Relaxed crystal structures

ZrTaS (P4/nmm), relaxed in r2SCAN+rVV10:
{"group": "P4/nmm", "origin": 2, "cell": {"a": 3.492, "c": 8.938}, "sites": [["Zr", "2c", 0.25, 0.25, 0.2122], ["Ta", "2c", 0.25, 0.25, 0.5778], ["S", "2c", 0.25, 0.25, 0.8732]]}

ZrBS (Cmcm), relaxed in r2SCAN+rVV10:
{"group": "Cmcm", "cell": {"a": 3.502, "b": 14.885, "c": 3.313}, "sites": [["Zr", "4c", 0, 0.0914, 0.25], ["B", "4c", 0, 0.4784, 0.25], ["S", "4c", 0, 0.3333, 0.25]]}
